Relaxed crystal structures

BN (Fmm2), relaxed in r2SCAN+D4:
{"group": "Fmm2", "cell": {"a": 2.5, "b": 6.662, "c": 4.324}, "sites": [["B", "4a", 0, 0, 0], ["N", "4a", 0, 0, 0.3335]]}
